Relaxed crystal structures

PmO(NO3) (Pmmn), relaxed in rev-vdW-DF2:
{"group": "Pmmn", "origin": 2, "cell": {"a": 3.823, "b": 4.675, "c": 8.124}, "sites": [["Pm", "2a", 0.25, 0.25, 0.1278], ["N", "2a", 0.25, 0.25, 0.6343], ["O", "2a", 0.25, 0.25, 0.4833], ["O", "2b", 0.25, 0.75, 0.0314], ["O", "4e", 0.25, 0.0174, 0.7157]]}

KIO4 (I41/a), relaxed in rev-vdW-DF2:
{"group": "I4_1/a", "origin": 2, "cell": {"a": 5.732, "c": 12.543}, "sites": [["K", "4b", 0, 0.25, 0.625], ["I", "4a", 0, 0.25, 0.125], ["O", "16f", 0.1354, 0.028, 0.2049]]}

KIO4 (I41/a), relaxed in r2SCAN:
{"group": "I4_1/a", "origin": 2, "cell": {"a": 5.742, "c": 12.475}, "sites": [["K", "4b", 0, 0.25, 0.625], ["I", "4a", 0, 0.25, 0.125], ["O", "16f", 0.1329, 0.0315, 0.2044]]}

KClO4 (I41/a), relaxed in rev-vdW-DF2:
{"group": "I4_1/a", "origin": 2, "cell": {"a": 5.249, "c": 13.039}, "sites": [["K", "4b", 0, 0.25, 0.625], ["Cl", "4a", 0, 0.25, 0.125], ["O", "16f", 0.0626, 0.0296, 0.1892]]}

LiClO4 (Cmcm), relaxed in rev-vdW-DF2:
{"group": "Cmcm", "cell": {"a": 5.314, "b": 7.983, "c": 6.5}, "sites": [["Li", "4a", 0, 0, 0], ["Cl", "4c", 0, 0.3527, 0.25], ["O", "8f", 0, 0.2508, 0.0651], ["O", "8g", 0.2251, 0.4609, 0.25]]}

LiIO4 (P2/c), relaxed in rev-vdW-DF2:
{"group": "P2/c", "cell": {"a": 4.808, "b": 5.678, "c": 4.999, "beta": 95.11}, "sites": [["Li", "2f", 0.5, 0.6408, 0.25], ["I", "2e", 0, 0.171, 0.25], ["O", "4g", 0.2164, 0.8963, 0.4424], ["O", "4g", 0.254, 0.3722, 0.4046]]}

LiClO4 (I41/amd), relaxed in rev-vdW-DF2:
{"group": "I4_1/amd", "origin": 2, "cell": {"a": 7.192, "c": 5.534}, "sites": [["Li", "4a", 0, 0.75, 0.125], ["Cl", "4b", 0, 0.25, 0.375], ["O", "16h", 0, 0.087, 0.2161]]}

LiIO4 (P21/c), relaxed in rev-vdW-DF2:
{"group": "P2_1/c", "cell": {"a": 5.651, "b": 4.725, "c": 5.563, "beta": 113.7}, "sites": [["I", "2a", 0, 0, 0], ["Li", "2d", 0.5, 0, 0.5], ["O", "4e", 0.8451, 0.2634, 0.1786], ["O", "4e", 0.309, 0.1786, 0.1331]]}

LiBrO4 (P2/c), relaxed in rev-vdW-DF2:
{"group": "P2/c", "cell": {"a": 4.726, "b": 5.658, "c": 4.75, "beta": 94.48}, "sites": [["Li", "2f", 0.5, 0.6748, 0.25], ["Br", "2e", 0, 0.1774, 0.25], ["O", "4g", 0.221, 0.895, 0.4572], ["O", "4g", 0.2377, 0.3629, 0.4033]]}

LiBrO4 (Cmcm), relaxed in rev-vdW-DF2:
{"group": "Cmcm", "cell": {"a": 5.581, "b": 8.314, "c": 6.562}, "sites": [["Li", "4a", 0, 0, 0], ["Br", "4c", 0, 0.3534, 0.25], ["O", "8f", 0, 0.2448, 0.0423], ["O", "8g", 0.2398, 0.4716, 0.25]]}

LiIO4 (P2/c), relaxed in r2SCAN:
{"group": "P2/c", "cell": {"a": 4.801, "b": 5.645, "c": 4.95, "beta": 95.48}, "sites": [["Li", "2f", 0.5, 0.6316, 0.25], ["I", "2e", 0, 0.1674, 0.25], ["O", "4g", 0.2112, 0.8969, 0.4438], ["O", "4g", 0.2526, 0.3672, 0.403]]}
